Relaxed structures: Ag2ZnPbTe4

Hydrostatic pressure was applied to Ag2ZnPbTe4. The atoms and the lattice relaxed at each pressure.

Ag2ZnPbTe4 (I-42m), relaxed in r2SCAN+SOC (our DFT code):
{"group": "I-42m", "cell": {"a": 6.389, "c": 12.946}, "sites": [["Ag", "4d", 0, 0.5, 0.25], ["Pb", "2b", 0, 0, 0.5], ["Te", "8i", 0.2307, 0.2307, 0.1277], ["Zn", "2a", 0, 0, 0]]}

Ag2ZnPbTe4 (I-42m), relaxed in HISS (our DFT code):
{"group": "I-42m", "cell": {"a": 6.313, "c": 13.118}, "sites": [["Ag", "4d", 0, 0.5, 0.25], ["Pb", "2b", 0, 0, 0.5], ["Te", "8i", 0.2371, 0.2371, 0.1242], ["Zn", "2a", 0, 0, 0]]}

Ag2ZnPbTe4 (I-42m), relaxed in LDA (CP2K):
{"group": "I-42m", "cell": {"a": 6.286, "c": 12.661}, "sites": [["Ag", "4d", 0, 0.5, 0.25], ["Pb", "2b", 0, 0, 0.5], ["Te", "8i", 0.2314, 0.2314, 0.1284], ["Zn", "2a", 0, 0, 0]]}

Ag2ZnPbTe4 (I-42m), at 1 GPa, relaxed in r2SCAN (our DFT code):
{"group": "I-42m", "cell": {"a": 6.333, "c": 12.879}, "sites": [["Ag", "4d", 0, 0.5, 0.25], ["Pb", "2b", 0, 0, 0.5], ["Te", "8i", 0.2306, 0.2306, 0.1277], ["Zn", "2a", 0, 0, 0]]}

Ag2ZnPbTe4 (I-42m), at 1 GPa, relaxed in PBEsol (our DFT code):
{"group": "I-42m", "cell": {"a": 6.309, "c": 12.577}, "sites": [["Ag", "4d", 0, 0.5, 0.25], ["Pb", "2b", 0, 0, 0.5], ["Te", "8i", 0.2289, 0.2289, 0.13], ["Zn", "2a", 0, 0, 0]]}

Ag2ZnPbTe4 (I-42m), at 1 GPa, relaxed in r2SCAN+SOC (our DFT code):
{"group": "I-42m", "cell": {"a": 6.338, "c": 12.856}, "sites": [["Ag", "4d", 0, 0.5, 0.25], ["Pb", "2b", 0, 0, 0.5], ["Te", "8i", 0.2306, 0.2306, 0.1277], ["Zn", "2a", 0, 0, 0]]}

Ag2ZnPbTe4 (I-42m), at 1 GPa, relaxed in HISS (our DFT code):
{"group": "I-42m", "cell": {"a": 6.265, "c": 13.025}, "sites": [["Ag", "4d", 0, 0.5, 0.25], ["Pb", "2b", 0, 0, 0.5], ["Te", "8i", 0.2367, 0.2367, 0.1245], ["Zn", "2a", 0, 0, 0]]}

Ag2ZnPbTe4 (I-42m), at 1 GPa, relaxed in HSE06 (our DFT code):
{"group": "I-42m", "cell": {"a": 6.309, "c": 13.017}, "sites": [["Ag", "4d", 0, 0.5, 0.25], ["Pb", "2b", 0, 0, 0.5], ["Te", "8i", 0.2357, 0.2357, 0.1258], ["Zn", "2a", 0, 0, 0]]}

Ag2ZnPbTe4 (I-42m), at 2 GPa, relaxed in r2SCAN (our DFT code):
{"group": "I-42m", "cell": {"a": 6.287, "c": 12.8}, "sites": [["Ag", "4d", 0, 0.5, 0.25], ["Pb", "2b", 0, 0, 0.5], ["Te", "8i", 0.2304, 0.2304, 0.1278], ["Zn", "2a", 0, 0, 0]]}

Ag2ZnPbTe4 (I-42m), at 2 GPa, relaxed in PBEsol (our DFT code):
{"group": "I-42m", "cell": {"a": 6.27, "c": 12.49}, "sites": [["Ag", "4d", 0, 0.5, 0.25], ["Pb", "2b", 0, 0, 0.5], ["Te", "8i", 0.2287, 0.2287, 0.13], ["Zn", "2a", 0, 0, 0]]}

Ag2ZnPbTe4 (I-42m), at 2 GPa, relaxed in r2SCAN+SOC (our DFT code):
{"group": "I-42m", "cell": {"a": 6.292, "c": 12.777}, "sites": [["Ag", "4d", 0, 0.5, 0.25], ["Pb", "2b", 0, 0, 0.5], ["Te", "8i", 0.2304, 0.2304, 0.1278], ["Zn", "2a", 0, 0, 0]]}

Ag2ZnPbTe4 (I-42m), at 2 GPa, relaxed in HISS (our DFT code):
{"group": "I-42m", "cell": {"a": 6.222, "c": 12.945}, "sites": [["Ag", "4d", 0, 0.5, 0.25], ["Pb", "2b", 0, 0, 0.5], ["Te", "8i", 0.2362, 0.2362, 0.1247], ["Zn", "2a", 0, 0, 0]]}

Ag2ZnPbTe4 (I-42m), at 2 GPa, relaxed in HSE06 (our DFT code):
{"group": "I-42m", "cell": {"a": 6.262, "c": 12.936}, "sites": [["Ag", "4d", 0, 0.5, 0.25], ["Pb", "2b", 0, 0, 0.5], ["Te", "8i", 0.2352, 0.2352, 0.126], ["Zn", "2a", 0, 0, 0]]}

Ag2ZnPbTe4 (I-42m), at 3 GPa, relaxed in r2SCAN (our DFT code):
{"group": "I-42m", "cell": {"a": 6.245, "c": 12.732}, "sites": [["Ag", "4d", 0, 0.5, 0.25], ["Pb", "2b", 0, 0, 0.5], ["Te", "8i", 0.2302, 0.2302, 0.1278], ["Zn", "2a", 0, 0, 0]]}

Ag2ZnPbTe4 (I-42m), at 3 GPa, relaxed in PBEsol (our DFT code):
{"group": "I-42m", "cell": {"a": 6.234, "c": 12.414}, "sites": [["Ag", "4d", 0, 0.5, 0.25], ["Pb", "2b", 0, 0, 0.5], ["Te", "8i", 0.2285, 0.2285, 0.13], ["Zn", "2a", 0, 0, 0]]}

Ag2ZnPbTe4 (I-42m), at 3 GPa, relaxed in r2SCAN+SOC (our DFT code):
{"group": "I-42m", "cell": {"a": 6.25, "c": 12.707}, "sites": [["Ag", "4d", 0, 0.5, 0.25], ["Pb", "2b", 0, 0, 0.5], ["Te", "8i", 0.2303, 0.2303, 0.1278], ["Zn", "2a", 0, 0, 0]]}

Ag2ZnPbTe4 (I-42m), at 3 GPa, relaxed in HISS (our DFT code):
{"group": "I-42m", "cell": {"a": 6.182, "c": 12.871}, "sites": [["Ag", "4d", 0, 0.5, 0.25], ["Pb", "2b", 0, 0, 0.5], ["Te", "8i", 0.2359, 0.2359, 0.1249], ["Zn", "2a", 0, 0, 0]]}

Ag2ZnPbTe4 (I-42m), at 3 GPa, relaxed in HSE06 (our DFT code):
{"group": "I-42m", "cell": {"a": 6.219, "c": 12.867}, "sites": [["Ag", "4d", 0, 0.5, 0.25], ["Pb", "2b", 0, 0, 0.5], ["Te", "8i", 0.2348, 0.2348, 0.1262], ["Zn", "2a", 0, 0, 0]]}

Ag2ZnPbTe4 (I-42m), at 4 GPa, relaxed in r2SCAN (our DFT code):
{"group": "I-42m", "cell": {"a": 6.206, "c": 12.675}, "sites": [["Ag", "4d", 0, 0.5, 0.25], ["Pb", "2b", 0, 0, 0.5], ["Te", "8i", 0.2301, 0.2301, 0.1278], ["Zn", "2a", 0, 0, 0]]}

Ag2ZnPbTe4 (I-42m), at 4 GPa, relaxed in PBEsol (our DFT code):
{"group": "I-42m", "cell": {"a": 6.201, "c": 12.346}, "sites": [["Ag", "4d", 0, 0.5, 0.25], ["Pb", "2b", 0, 0, 0.5], ["Te", "8i", 0.2284, 0.2284, 0.1299], ["Zn", "2a", 0, 0, 0]]}

Ag2ZnPbTe4 (I-42m), at 4 GPa, relaxed in r2SCAN+SOC (our DFT code):
{"group": "I-42m", "cell": {"a": 6.211, "c": 12.646}, "sites": [["Ag", "4d", 0, 0.5, 0.25], ["Pb", "2b", 0, 0, 0.5], ["Te", "8i", 0.2302, 0.2302, 0.1278], ["Zn", "2a", 0, 0, 0]]}

Ag2ZnPbTe4 (I-42m), at 4 GPa, relaxed in HISS (our DFT code):
{"group": "I-42m", "cell": {"a": 6.144, "c": 12.815}, "sites": [["Ag", "4d", 0, 0.5, 0.25], ["Pb", "2b", 0, 0, 0.5], ["Te", "8i", 0.2355, 0.2355, 0.125], ["Zn", "2a", 0, 0, 0]]}

Ag2ZnPbTe4 (I-42m), at 4 GPa, relaxed in HSE06 (our DFT code):
{"group": "I-42m", "cell": {"a": 6.18, "c": 12.797}, "sites": [["Ag", "4d", 0, 0.5, 0.25], ["Pb", "2b", 0, 0, 0.5], ["Te", "8i", 0.2345, 0.2345, 0.1263], ["Zn", "2a", 0, 0, 0]]}

Ag2ZnPbTe4 (I-42m), at 4 GPa, relaxed in LDA (CP2K):
{"group": "I-42m", "cell": {"a": 6.134, "c": 12.41}, "sites": [["Ag", "4d", 0, 0.5, 0.25], ["Pb", "2b", 0, 0, 0.5], ["Te", "8i", 0.2311, 0.2311, 0.128], ["Zn", "2a", 0, 0, 0]]}
